Relaxed structures: Fm-3m Ag(110) on P2/c MgWO4(110)

3 cells of Ag(110) on 1 of MgWO4(110), with [1-1-2] along [001]; the film is strained by +3.6% and −1.9% in the plane and −0.1% along its normal. The learned potential PET-MAD placed the film on the substrate, for up to three pairs of terminations. DFT then relaxed up to 6 Å on each side of the interface, with the rest of the substrate held and the rest of the film rigid, and the same atoms of each slab alone.

The interface (Ag24Mg12O48W12), relaxed in r2SCAN+rVV10:
96
Lattice="4.9077 0 0 -0.0356 7.3233 0 0 0 48" pbc="T T F"
O 0.696 4.562 7.124
O 2.887 3.343 8.363
W 1.377 4.323 8.657
O 2.064 6.041 9.014
O 0.525 2.422 9.066
Mg 1.477 0.68 9.223
O 4.712 4.629 9.842
O 3.265 1.077 9.877
W 3.843 2.811 10.159
Mg 3.684 6.301 10.251
O 2.331 3.688 10.765
O 0.55 7.303 10.877
O 4.561 2.617 11.807
O 2.819 6.275 12.025
Mg 1.321 3.545 12.506
W 1.272 7.258 12.528
O 2.065 1.538 12.714
O 0.365 5.347 12.77
O 4.671 0.247 13.565
O 2.998 4.041 13.603
Mg 3.752 2.055 13.779
W 3.734 5.661 13.825
O 2.182 6.636 14.335
O 0.544 2.985 14.473
O 4.47 5.57 15.458
O 2.833 1.92 15.595
W 1.28 2.894 16.106
Mg 1.262 6.501 16.151
O 2.016 4.515 16.328
O 0.379 0.985 16.365
O 4.636 3.209 17.16
O 2.963 7.003 17.197
W 3.734 1.3 17.419
Mg 3.716 5.017 17.374
O 2.182 2.275 17.93
O 0.509 5.948 18.067
O 4.47 1.209 19.052
O 2.797 4.882 19.189
Mg 1.262 2.14 19.746
W 1.245 5.857 19.7
O 2.016 0.154 19.922
O 0.343 3.948 19.96
O 2.963 2.642 20.791
O 4.6 6.172 20.754
Mg 3.716 0.657 20.968
W 3.699 4.263 21.014
O 2.146 5.237 21.524
O 0.509 1.587 21.661
O 4.434 4.172 22.647
O 2.797 0.521 22.784
W 1.245 1.496 23.294
Mg 1.227 5.102 23.34
O 1.981 3.117 23.517
O 0.308 6.91 23.554
O 4.614 1.805 24.366
O 2.917 5.615 24.405
Mg 3.664 3.611 24.595
W 3.675 7.219 24.613
O 2.16 0.883 25.093
O 0.437 4.571 25.285
O 4.355 7.157 26.285
O 2.669 3.479 26.367
Mg 1.234 0.811 26.821
W 1.133 4.428 26.936
O 0.251 2.533 27.173
O 1.777 6.108 27.219
O 2.821 1.189 28.029
O 4.475 4.746 27.984
Mg 3.5 6.538 28.144
W 3.576 2.841 28.253
O 2.088 3.853 28.739
O 4.314 2.584 29.824
Ag 4.683 0.462 30.859
Ag 1.368 3.258 31.019
Ag 2.936 5.654 30.951
Ag 2.188 0.748 32.282
Ag 0.504 5.595 32.348
Ag 3.779 3.182 32.398
Ag 4.636 0.734 33.75
Ag 1.334 3.154 33.788
Ag 2.963 5.602 33.802
Ag 2.182 0.716 35.195
Ag 3.8 3.146 35.23
Ag 0.508 5.61 35.223
Ag 4.629 0.715 36.658
Ag 1.345 3.156 36.658
Ag 2.969 5.597 36.658
Ag 2.175 0.719 38.076
Ag 3.799 3.16 38.076
Ag 0.516 5.601 38.076
Ag 4.628 0.717 39.572
Ag 1.345 3.158 39.572
Ag 2.969 5.599 39.572
Ag 2.173 0.718 40.886
Ag 3.797 3.159 40.886
Ag 0.513 5.6 40.886

The strained slab of Fm-3m Ag(110) alone (Ag24), relaxed in r2SCAN+rVV10:
24
Lattice="4.9077 0 0 -0.0356 7.3233 0 0 0 23.04" pbc="T T F"
Ag 4.611 0.72 6.571
Ag 1.328 3.161 6.571
Ag 2.952 5.603 6.571
Ag 2.159 0.718 7.885
Ag 3.783 3.159 7.885
Ag 0.499 5.601 7.885
Ag 4.613 0.717 9.38
Ag 1.329 3.158 9.38
Ag 2.953 5.599 9.38
Ag 2.159 0.716 10.796
Ag 3.783 3.157 10.796
Ag 0.499 5.598 10.796
Ag 4.612 0.715 12.241
Ag 1.329 3.156 12.241
Ag 2.953 5.597 12.241
Ag 2.159 0.72 13.659
Ag 3.783 3.161 13.659
Ag 0.499 5.602 13.659
Ag 4.612 0.717 15.155
Ag 1.328 3.158 15.155
Ag 2.952 5.6 15.155
Ag 2.156 0.719 16.469
Ag 3.78 3.16 16.469
Ag 0.497 5.601 16.469

The interface (Ag24Mg12O48W12), relaxed in r2SCAN+rVV10:
96
Lattice="4.9077 0 0 -0.0356 7.3233 0 0 0 48" pbc="T T F"
O 3.62 5.766 7.199
O 4.141 1.623 7.286
Mg 3.893 3.64 7.857
W 3.621 0.046 8.006
O 1.949 0.399 8.396
O 0.702 4.314 8.498
O 2.916 3.335 9.601
O 4.423 7.082 9.569
W 1.337 4.274 10.143
Mg 1.281 0.541 10.266
O 0.424 2.377 10.435
O 2.045 5.898 10.403
O 4.675 4.605 11.184
O 3.01 1.111 11.27
Mg 3.738 6.408 11.432
W 3.785 2.708 11.49
O 2.236 3.671 11.981
O 0.565 0.013 12.153
O 4.506 2.607 13.126
O 2.833 6.281 13.263
Mg 1.298 3.538 13.819
W 1.28 7.255 13.773
O 2.052 1.552 13.996
O 0.379 5.346 14.033
O 4.671 0.247 14.827
O 2.998 4.041 14.865
Mg 3.752 2.055 15.041
W 3.734 5.661 15.087
O 2.182 6.636 15.598
O 0.544 2.985 15.735
O 4.47 5.57 16.72
O 2.833 1.92 16.857
W 1.28 2.894 17.368
Mg 1.262 6.501 17.413
O 0.379 0.985 17.627
O 2.016 4.515 17.59
O 4.636 3.209 18.422
O 2.963 7.003 18.459
Mg 3.716 5.017 18.636
W 3.734 1.3 18.681
O 2.182 2.275 19.192
O 0.509 5.948 19.329
O 4.47 1.209 20.314
O 2.797 4.882 20.451
Mg 1.262 2.14 21.008
W 1.245 5.857 20.962
O 2.016 0.154 21.184
O 0.343 3.948 21.222
O 4.6 6.172 22.016
O 2.963 2.642 22.053
Mg 3.716 0.657 22.23
W 3.699 4.263 22.276
O 2.146 5.237 22.786
O 0.509 1.587 22.923
O 4.458 4.189 23.891
O 2.778 0.509 24.078
W 1.232 1.465 24.556
Mg 1.257 5.136 24.61
O 2.002 3.072 24.778
O 0.31 6.917 24.876
O 4.591 1.814 25.62
Mg 3.734 3.638 25.743
O 2.945 5.627 25.686
W 3.653 7.26 25.958
O 2.12 0.87 26.482
O 0.55 4.433 26.459
O 3.054 3.694 27.615
O 4.34 7.205 27.578
W 1.407 4.14 27.991
Mg 1.174 0.572 28.319
O 0.764 2.616 28.734
O 1.432 5.783 28.751
Ag 3.201 0.67 30.915
Ag 4.783 3.091 30.916
Ag 1.589 5.56 31.03
Ag 0.756 0.672 32.242
Ag 2.368 3.105 32.269
Ag 4.032 5.531 32.312
Ag 3.22 0.657 33.739
Ag 4.837 3.098 33.726
Ag 1.564 5.545 33.772
Ag 0.765 0.67 35.153
Ag 2.384 3.095 35.165
Ag 4.016 5.547 35.188
Ag 3.217 0.666 36.621
Ag 4.841 3.108 36.621
Ag 1.558 5.549 36.621
Ag 0.764 0.671 38.039
Ag 2.388 3.112 38.039
Ag 4.012 5.553 38.039
Ag 3.216 0.668 39.535
Ag 4.84 3.11 39.535
Ag 1.557 5.551 39.535
Ag 0.761 0.67 40.849
Ag 2.385 3.111 40.849
Ag 4.009 5.552 40.849
